Relaxed structures: Fm-3m Ac(111) on Pnma NiGe(101)

4 cells of Ac(111) on 2 of NiGe(101), with [1-21] along [010]; the film is strained by −1.1% and −1.9% in the plane and +0.7% along its normal. The learned potential PET-MAD placed the film on the substrate, for up to three pairs of terminations. DFT then relaxed up to 6 Å on each side of the interface, with the rest of the substrate held and the rest of the film rigid, and the same atoms of each slab alone.

The interface (Ac16Ge24Ni24), relaxed in r2SCAN+rVV10:
64
Lattice="6.8514 0 0 0 7.8502 0 0 0 35.84" pbc="T T F"
Ge 0.855 4.12 6.73
Ge 4.281 4.12 6.73
Ge 0.859 0.811 7.319
Ge 4.284 0.811 7.319
Ni 2.571 2.486 7.475
Ni 5.997 2.486 7.475
Ni 0.857 6.335 7.646
Ni 4.282 6.335 7.646
Ni 2.57 0.154 8.931
Ni 5.995 0.154 8.931
Ni 0.855 3.997 9.069
Ni 4.281 3.997 9.069
Ge 2.568 5.662 9.07
Ge 5.994 5.662 9.07
Ge 2.568 2.457 9.769
Ge 5.994 2.457 9.769
Ge 0.857 0.367 10.584
Ge 4.283 0.367 10.584
Ge 0.859 5.027 11.278
Ge 4.284 5.027 11.278
Ni 0.856 2.706 11.416
Ni 4.282 2.706 11.416
Ni 2.573 6.677 11.354
Ni 5.998 6.677 11.354
Ni 0.858 0.403 12.884
Ni 4.284 0.416 12.917
Ni 2.543 4.396 12.86
Ni 6.023 4.395 12.857
Ge 2.583 2.068 13.008
Ge 5.982 2.067 13.008
Ge 2.563 6.739 13.699
Ge 6.009 6.738 13.7
Ge 4.283 4.649 14.416
Ge 0.855 4.659 14.536
Ge 0.86 1.477 15.066
Ni 2.596 3.097 15.205
Ni 5.963 3.092 15.193
Ni 4.284 6.971 15.339
Ge 4.269 1.422 15.435
Ni 0.866 6.954 15.387
Ni 4.305 4.695 16.686
Ni 2.29 0.899 16.794
Ni 6.241 0.888 16.754
Ni 0.841 4.73 16.862
Ge 2.63 6.391 17.04
Ge 5.942 6.406 17.038
Ge 2.603 3.219 17.545
Ge 5.972 3.181 17.534
Ac 4.278 0.775 19.017
Ac 0.865 6.584 19.652
Ac 4.303 4.744 19.829
Ac 0.861 2.592 19.998
Ac 6.556 0.632 23.097
Ac 3.26 2.622 23.094
Ac 6.693 4.624 23.109
Ac 3.183 6.632 23.072
Ac 2.014 0.708 26.476
Ac 5.44 2.67 26.476
Ac 2.014 4.633 26.476
Ac 5.44 6.595 26.476
Ac 4.263 0.724 29.582
Ac 0.837 2.686 29.582
Ac 4.263 4.649 29.582
Ac 0.837 6.611 29.582

The strained slab of Fm-3m Ac(111) alone (Ac16), relaxed in r2SCAN+rVV10:
16
Lattice="6.8514 0 0 0 7.8502 0 0 0 23.04" pbc="T T F"
Ac 3.782 0.055 6.507
Ac 0.355 2.025 6.525
Ac 3.796 3.981 6.522
Ac 0.353 5.947 6.518
Ac 6.114 0.067 9.705
Ac 2.684 2.025 9.706
Ac 6.106 3.989 9.715
Ac 2.68 5.931 9.702
Ac 1.709 0.061 13.125
Ac 5.135 2.023 13.125
Ac 1.709 3.986 13.125
Ac 5.135 5.948 13.125
Ac 3.958 0.076 16.232
Ac 0.532 2.039 16.232
Ac 3.958 4.002 16.232
Ac 0.532 5.964 16.232

The interface (Ac16Ge24Ni24), relaxed in r2SCAN+rVV10:
64
Lattice="6.8514 0 0 0 7.8502 0 0 0 35.84" pbc="T T F"
Ge 2.567 1.438 6.941
Ge 5.993 1.438 6.941
Ni 2.571 3.746 7.077
Ni 5.996 3.746 7.077
Ni 0.852 7.663 7.127
Ni 4.278 7.663 7.127
Ge 2.567 6.05 7.572
Ge 5.992 6.05 7.572
Ge 0.859 3.99 8.562
Ge 4.285 3.99 8.562
Ge 0.858 0.804 9.208
Ge 4.284 0.804 9.208
Ni 2.571 2.419 9.357
Ni 5.997 2.419 9.357
Ni 0.855 6.31 9.374
Ni 4.28 6.31 9.374
Ni 2.568 0.187 10.826
Ni 5.994 0.187 10.826
Ni 0.856 4.065 10.887
Ni 4.282 4.065 10.887
Ge 2.568 5.719 10.938
Ge 5.994 5.719 10.938
Ge 2.568 2.523 11.651
Ge 5.994 2.523 11.651
Ge 0.866 0.451 12.44
Ge 4.27 0.451 12.442
Ge 4.272 5.107 13.147
Ge 0.864 5.102 13.159
Ni 5.996 6.749 13.158
Ni 0.843 2.794 13.276
Ni 4.293 2.796 13.276
Ni 2.567 6.76 13.277
Ni 0.889 0.525 14.741
Ni 4.248 0.529 14.744
Ge 2.57 2.178 14.828
Ni 2.583 4.522 14.758
Ni 5.977 4.468 14.757
Ge 5.991 2.134 14.875
Ge 5.992 6.806 15.408
Ge 2.575 6.856 15.678
Ge 0.876 4.8 16.528
Ge 4.256 4.772 16.584
Ni 2.536 3.196 16.953
Ge 0.893 1.507 17.059
Ge 4.251 1.542 17.078
Ni 6.025 3.137 17.066
Ni 0.615 7.097 17.098
Ni 4.526 7.109 17.1
Ac 2.604 6.785 19.12
Ac 6.039 5.043 19.271
Ac 6.013 0.948 19.659
Ac 2.585 2.902 19.691
Ac 2.362 0.947 22.796
Ac 5.795 3.033 22.794
Ac 2.339 4.946 22.756
Ac 5.792 6.849 22.85
Ac 4.607 0.99 26.109
Ac 1.181 2.952 26.109
Ac 4.607 4.915 26.109
Ac 1.181 6.877 26.109
Ac 0.004 1.006 29.215
Ac 3.43 2.968 29.215
Ac 0.004 4.931 29.215
Ac 3.43 6.893 29.215
